Relaxed surfaces of MgFe2O4 (P4122)

Miller indices refer to the conventional cell with roughly a = 5.9 Å, c = 8.4 Å. A slab's termination, or an adsorbate's site, needn't be the most stable one. Unless it was free, the lattice is the bulk crystal's, which may come from another functional.

A (110) slab (24 Fe, 12 Mg and 48 O atoms), relaxed in r2SCAN+U:
84
Lattice="8.3754 0 0 0 8.3812 0 0 0 26.8956" pbc="T T F"
Fe 8.064 0.544 8.048
O 1.672 0.908 7.968
O 6.33 1.182 8.117
O 4.107 7.419 8.099
Mg 4.253 0.963 8.192
O 8.239 3.189 8.161
O 6.379 5.134 8.16
O 0.005 7.144 8.202
Mg 2.157 7.279 8.233
O 4.362 2.935 8.284
Fe 6.23 3.213 8.303
Fe 8.338 5.166 8.332
O 1.846 5.308 8.323
Fe 5.205 6.311 9.095
Fe 1.173 2.293 9.167
O 8.315 0.985 10.122
O 4.174 1.104 10.243
Fe 4.181 3.13 10.235
Fe 2.145 5.281 10.247
Mg 6.22 1.024 10.289
O 6.218 3.101 10.27
O 0.037 5.215 10.298
O 4.14 5.182 10.269
O 2.041 7.262 10.285
Mg 8.369 7.26 10.334
O 6.293 7.359 10.338
O 2.204 3.245 10.352
Fe 3.123 8.376 11.336
Fe 7.304 4.165 11.401
O 6.365 0.971 12.333
O 4.181 3.17 12.288
O 2.121 5.212 12.296
Fe 6.258 7.302 12.323
O 1.987 1.063 12.429
Fe 8.372 1.054 12.363
O 0.027 3.013 12.401
Mg 2.107 3.156 12.387
Mg 4.186 5.224 12.357
O 6.247 5.331 12.426
O 8.29 7.413 12.358
O 4.251 7.314 12.456
Fe 5.24 2.097 13.417
Fe 1.052 6.275 13.423
O 0.063 1.058 14.384
O 2.059 3.041 14.414
O 4.215 5.359 14.439
O 6.175 7.309 14.411
O 4.102 0.959 14.482
Fe 2.071 1.07 14.517
Mg 8.374 3.148 14.483
O 6.309 3.16 14.544
Mg 6.294 5.216 14.453
Fe 4.184 7.318 14.477
O 2.177 7.401 14.507
O 8.368 5.202 14.552
Fe 3.116 4.207 15.439
Fe 7.311 8.378 15.504
O 2.105 1.013 16.502
Mg 4.182 1.112 16.506
O 4.225 3.156 16.542
O 6.392 5.127 16.488
O 6.228 1.11 16.555
Fe 6.332 3.091 16.593
O 8.328 3.19 16.571
Fe 8.369 5.242 16.604
O 2.03 5.271 16.57
Mg 2.032 7.348 16.551
O 8.361 7.268 16.597
O 4.128 7.387 16.718
Fe 1.018 2.061 17.745
Fe 5.361 6.079 17.673
O 6.033 3.064 18.517
Fe 4.15 3.206 18.508
Fe 2.042 5.159 18.537
Mg 6.345 1.093 18.607
O 4.192 1.228 18.638
O 0.174 5.437 18.556
Mg 0.065 7.409 18.648
O 8.294 0.953 18.741
O 2.191 3.238 18.68
O 4.052 5.183 18.679
O 2.142 7.19 18.722
Fe 3.877 7.828 18.792
O 5.859 7.464 18.872

A (110) slab (24 Fe, 12 Mg and 48 O atoms, net moment 0.9 μB), relaxed in r2SCAN+U with the first 28 atoms held:
84
Lattice="8.3754 0 0 0 8.3812 0 0 0 25.9135" pbc="T T F"
Fe 1.047 2.097 11.351
Fe 5.235 6.284 11.351
O 6.209 3.121 12.329
O 0.073 5.26 12.329
Mg 6.282 1.037 12.388
O 4.208 1.131 12.367
Fe 4.188 3.119 12.422
O 2.167 3.212 12.42
O 4.115 5.169 12.42
Fe 2.094 5.262 12.422
O 2.073 7.25 12.367
Mg 0 7.344 12.388
O 8.355 1.017 12.482
O 6.302 7.364 12.482
Fe 3.141 0 13.448
Fe 7.328 4.191 13.444
O 4.167 3.174 14.41
O 2.114 5.207 14.41
O 6.354 0.978 14.471
Fe 0 1.072 14.47
O 0.021 3.059 14.524
Mg 2.094 3.153 14.504
Mg 4.188 5.228 14.504
O 6.261 5.322 14.524
Fe 6.282 7.31 14.47
O 8.303 7.403 14.471
O 2.021 1.07 14.563
O 4.261 7.311 14.563
Fe 5.679 1.631 7.926
Fe 0.603 6.75 7.926
O 4.03 0.855 8.143
O 0.093 1.012 8.075
O 2.066 3.022 8.129
O 4.215 5.359 8.129
O 6.188 7.37 8.075
O 2.251 7.527 8.143
Mg 0.073 3.121 8.227
O 6.446 3.265 8.184
O 8.211 5.116 8.184
Mg 6.209 5.26 8.227
Fe 2.064 1.14 8.321
Fe 4.217 7.242 8.321
Fe 7.328 0 9.238
Fe 3.141 4.191 9.154
O 2.117 1.002 10.238
O 6.191 1.166 10.194
O 0.09 7.215 10.194
O 4.164 7.379 10.238
O 4.255 3.122 10.298
Fe 6.287 3.217 10.319
O 8.321 3.165 10.263
O 6.336 5.216 10.263
Fe 8.37 5.164 10.319
O 2.027 5.259 10.298
Mg 4.145 1.055 10.358
Mg 2.136 7.326 10.358
Fe 5.237 2.091 15.533
Fe 1.044 6.29 15.533
O 4.134 0.994 16.549
O 0.081 1.051 16.532
O 6.2 7.33 16.532
O 2.148 7.387 16.549
O 2.091 3.046 16.586
Mg 0.023 3.132 16.603
O 6.323 3.189 16.579
Mg 6.259 5.249 16.603
O 8.334 5.193 16.579
O 4.191 5.335 16.586
Fe 2.108 1.066 16.686
Fe 4.174 7.315 16.686
Fe 7.328 0 17.711
Fe 3.141 4.191 17.733
Fe 6.283 3.146 18.549
Fe 8.374 5.236 18.549
O 2.33 0.808 18.583
Mg 4.299 1.156 18.636
O 8.167 3.349 18.638
O 6.49 5.032 18.638
Mg 1.983 7.225 18.636
O 3.952 7.573 18.583
O 6.307 1.268 18.673
O 4.416 3.16 18.699
O 1.865 5.221 18.699
O 8.35 7.113 18.673

A (001) slab (16 Fe, 8 Mg and 32 O atoms), relaxed in r2SCAN+U with the first 28 atoms held:
56
Lattice="5.9264 0 0 0 5.9264 0 0 0 30.0968" pbc="T T F"
Fe 4.443 4.443 11.348
O 1.515 2.899 12.322
O 1.519 0.081 12.374
O 4.407 0.081 12.415
Fe 2.963 1.448 12.395
Mg 0 1.467 12.395
O 4.411 2.899 12.468
Fe 1.483 4.443 13.442
O 3.028 1.515 14.416
Mg 4.459 0 14.488
O 5.845 1.519 14.468
Fe 4.479 2.963 14.488
O 5.845 4.407 14.509
O 3.028 4.411 14.561
Fe 1.483 1.483 15.535
O 4.411 3.028 16.509
Mg 0 4.459 16.582
Fe 2.963 4.479 16.582
O 1.519 5.845 16.603
O 4.407 5.845 16.562
O 1.515 3.028 16.655
Fe 4.443 1.483 17.629
O 2.899 4.411 18.603
Mg 1.467 0 18.676
O 0.081 1.519 18.697
O 2.899 1.515 18.749
Fe 1.448 2.963 18.676
O 0.081 4.407 18.656
Fe 2.227 1.457 7.926
O 4.327 3.025 8.075
O 1.501 5.693 8.141
O 4.334 5.859 8.107
O 1.487 3.145 8.162
Mg 5.84 4.441 8.206
Fe 3.007 4.437 8.322
Fe 4.549 1.487 9.181
O 2.876 1.5 10.194
O 0.045 4.406 10.244
O 0.111 1.497 10.304
Fe 1.426 2.984 10.327
O 2.888 4.42 10.26
Mg 1.44 5.889 10.333
Fe 4.448 4.468 19.721
O 1.51 2.902 20.686
O 4.412 2.903 20.733
O 1.516 0.062 20.801
O 4.409 0.095 20.754
Fe 2.942 1.443 20.814
Mg 0.005 1.473 20.813
Fe 1.498 4.392 21.91
O 3.203 1.629 22.75
Fe 4.448 3.002 22.737
O 5.619 1.649 22.836
O 5.759 4.351 22.824
Mg 4.443 5.893 22.817
O 3.136 4.346 22.875

A (210) slab (32 Fe, 16 Mg and 64 O atoms), relaxed in r2SCAN+U:
112
Lattice="8.3754 0 0 0 13.2519 0 0 0 25.0611" pbc="T T F"
O 4.22 3.568 7.218
O 4.339 9.797 7.179
Mg 2.491 10.008 7.486
O 2.218 11.865 7.741
O 5.908 6.309 7.756
Mg 4.274 11.876 7.837
Fe 4.254 5.29 7.943
O 2.334 5.501 8.001
Fe 5.249 8.373 7.989
O 6.194 12.142 7.971
Fe 3.519 2.319 8.245
O 4.289 0.65 8.536
O 0.097 7.364 8.546
Fe 6.381 0.573 8.647
O 8.328 0.789 8.57
Fe 1.966 7.173 8.783
O 3.888 7.39 8.752
Fe 7.246 6.073 9.091
O 1.968 9.2 9.128
Fe 1.08 12.575 9.051
O 6.342 2.519 9.212
Fe 8.281 2.592 9.31
O 1.954 2.675 9.251
O 6.354 9.214 9.286
Mg 8.364 9.177 9.327
O 8.284 4.52 9.731
Mg 6.296 11.217 9.746
Mg 2.024 4.633 9.808
O 4.216 4.657 9.826
O 8.372 11.17 9.854
O 4.191 11.312 9.851
O 2.151 0.059 10.512
Fe 3.126 9.902 10.528
Fe 4.15 13.187 10.49
O 6.2 13.225 10.531
Fe 5.305 3.307 10.577
O 2.057 6.552 10.612
Mg 4.161 6.594 10.601
O 6.247 6.694 10.638
O 4.102 1.92 11.136
O 0.036 2.041 11.19
Fe 2.094 1.991 11.199
Fe 6.252 8.579 11.196
O 4.235 8.568 11.307
O 8.291 8.672 11.272
O 2.032 3.901 11.766
O 6.35 10.541 11.75
Fe 8.359 10.649 11.794
Fe 7.291 0.657 11.92
Mg 8.36 4.027 11.855
O 2.005 10.587 11.902
O 6.316 3.985 12.013
Fe 1.009 7.289 11.986
O 4.128 12.66 12.401
O 0.022 12.501 12.497
Mg 2.08 12.587 12.495
Mg 6.267 5.965 12.566
O 4.209 6.052 12.564
O 8.316 5.892 12.66
O 2.128 1.316 13.048
Fe 3.103 4.643 13.141
Fe 5.196 11.264 13.075
Mg 4.172 1.274 13.206
O 6.193 7.965 13.159
O 6.22 1.4 13.295
Fe 4.172 7.903 13.267
O 2.162 8.012 13.311
O 4.103 9.881 13.789
O 0.047 9.984 13.754
O 4.223 3.26 13.871
Fe 6.282 3.31 13.862
O 8.29 3.381 13.925
Fe 2.065 9.973 13.865
O 2.059 11.859 14.423
O 6.245 12 14.449
Fe 1.117 1.994 14.485
O 6.338 5.241 14.549
O 2.012 5.327 14.531
Fe 7.313 8.65 14.533
Mg 8.349 11.959 14.46
Fe 8.338 5.365 14.571
O 0.028 0.643 15.235
O 0.004 7.241 15.21
O 4.184 7.382 15.207
Mg 6.212 0.667 15.253
O 4.096 0.781 15.33
Mg 2.109 7.336 15.315
Mg 4.177 9.375 15.734
O 6.141 2.625 15.811
Fe 4.094 2.708 15.752
O 2.155 2.781 15.849
O 2.166 9.338 15.775
O 6.156 9.353 15.933
Fe 5.268 5.978 16.01
Fe 3.058 12.479 15.971
O 8.076 11.163 16.309
Fe 6.154 11.38 16.278
Fe 2.193 4.728 16.414
O 4.14 4.512 16.491
O 0.101 4.651 16.525
O 4.285 11.188 16.515
Fe 7.707 2.982 16.816
Fe 0.066 0.01 17.118
O 2.007 6.411 17.09
Fe 1.061 10.18 17.072
O 6.521 13.052 17.061
Mg 0.087 6.677 17.224
O 6.406 6.687 17.32
O 1.72 12.244 17.305
Mg 6.678 8.545 17.575
O 0.032 1.733 17.843
O 0.151 8.756 17.882

A (211) slab (40 Fe, 20 Mg and 80 O atoms), relaxed in r2SCAN+U with the first 50 atoms held:
140
Lattice="10.2601 0 0 -3.4137 11.3463 0 0 0 26.9131" pbc="T T F"
Fe 8.548 0.261 11.254
Fe 6.84 5.931 11.253
O 5.943 2.606 11.478
O 5.033 5.391 11.547
O 4.238 8.195 11.51
O 0.775 2.627 11.617
O -0.03 5.331 11.579
O -0.849 8.332 11.617
O -1.685 11.027 11.648
O 3.36 11.064 11.63
Mg 1.709 4.393 12.214
Fe 0.002 10.041 12.172
O 4.312 0.425 12.814
O 8.645 3.346 12.799
O 3.449 3.401 12.76
O 2.603 6.165 12.754
O 1.689 9.126 12.812
O 6.905 9.093 12.837
O 9.481 0.539 12.896
O 7.69 6.197 12.925
Fe 6.839 2.839 13.147
Fe 5.13 8.512 13.151
Fe -0.002 2.341 13.494
Mg 4.266 5.15 13.471
Mg -0.848 5.17 13.459
Mg -1.709 7.989 13.453
Fe -2.582 10.809 13.479
Fe 2.587 10.856 13.45
Fe 3.416 1.806 13.78
Fe 1.711 7.482 13.781
O 0.815 4.07 14.037
O -0.894 9.827 14.005
O 6.807 1.206 14.105
O 1.61 1.265 14.074
O 5.988 4.207 14.144
O 4.198 9.848 14.144
O -0.064 6.938 14.157
O 5.152 6.901 14.175
Mg 8.546 0.268 14.741
Fe 6.839 5.916 14.699
O 9.44 2.039 15.281
O 8.526 5 15.339
O 7.735 7.646 15.341
O 1.808 10.567 15.326
O 6.872 10.622 15.287
O 3.482 4.968 15.364
O 2.644 7.76 15.423
O 4.267 2.072 15.451
Fe 1.707 4.386 15.678
Fe 0.002 10.06 15.674
Mg 1.996 1.323 7.434
O 3.553 0.331 7.679
O 2.678 3.048 7.666
O 8.662 0.224 7.794
O 1.933 5.963 7.753
O 6.925 6.024 7.805
O 1.045 8.832 7.763
O 6.219 8.806 7.922
O 7.828 3.162 7.971
Fe 5.282 5.502 8.32
Fe 3.558 11.082 8.298
Mg 4.274 2.054 8.407
Mg 8.564 4.944 8.421
Fe 2.263 7.643 8.37
Mg 9.331 2.025 8.48
Fe 7.69 7.7 8.512
Fe 6.728 10.507 8.507
Fe 1.8 4.389 8.635
Fe 0.084 10.078 8.653
O 0.776 0.964 8.873
O -0.025 3.834 9.04
O -0.987 6.736 8.995
O 3.413 9.412 9.02
O -1.772 9.559 8.953
O 5.992 1.125 9.051
O 5.154 3.797 9.074
O 4.195 6.771 9.084
Fe 6.896 2.862 9.546
Mg 5.115 8.489 9.625
O 3.463 1.865 10.311
O 8.544 1.894 10.335
O 7.742 4.571 10.323
O 1.778 7.456 10.295
O 6.849 7.534 10.281
O 6.023 10.275 10.282
O 2.671 4.655 10.385
O 0.864 10.335 10.428
Fe 1.692 1.288 10.599
Fe -0.046 6.953 10.575
Mg 5.129 0.775 10.917
Fe -0.81 3.663 10.88
Fe 3.404 6.455 10.932
Mg -2.537 9.274 10.924
Mg 2.559 9.279 10.899
Fe 4.261 3.58 10.956
Mg 0.838 1.02 15.995
Mg 5.991 1.066 15.98
Mg 5.147 3.846 15.971
Fe -0.852 6.721 15.962
Fe 4.267 6.687 15.962
Fe 3.426 9.57 15.981
Fe 8.593 3.366 16.327
Fe 6.853 9.031 16.271
O 5.915 5.712 16.533
O 2.563 0.068 16.649
O 0.78 5.722 16.633
O -0.035 8.425 16.616
O 5.061 8.492 16.628
O 4.22 11.267 16.567
O 1.719 2.781 16.658
O 6.808 2.826 16.676
Fe 3.423 1.801 17.292
Mg 1.682 7.466 17.3
O 5.092 0.905 17.899
O 4.329 3.493 17.88
O -0.722 3.655 17.933
O -1.677 6.44 17.914
O 3.442 6.511 17.865
O 2.597 9.228 17.868
O 0.024 0.809 17.995
O -2.519 9.299 18.071
Fe 6.784 5.875 18.242
Fe 8.461 0.282 18.262
Fe 0.858 2.594 18.422
Fe 6.269 2.668 18.532
Fe 0.032 5.422 18.458
Mg 4.224 8.241 18.488
Mg -0.744 8.267 18.482
Mg -1.617 11.136 18.471
Fe 3.264 4.805 18.579
Fe 1.502 10.555 18.594
O 2.384 1.597 18.95
O 0.676 7.05 19.014
O 1.591 4.332 19.101
O 7.446 1.436 19.197
O 6.567 4.36 19.179
O -0.111 10.03 19.195
O 5.915 7.296 19.255
O 5.099 9.953 19.27
Fe 6.57 8.95 19.444
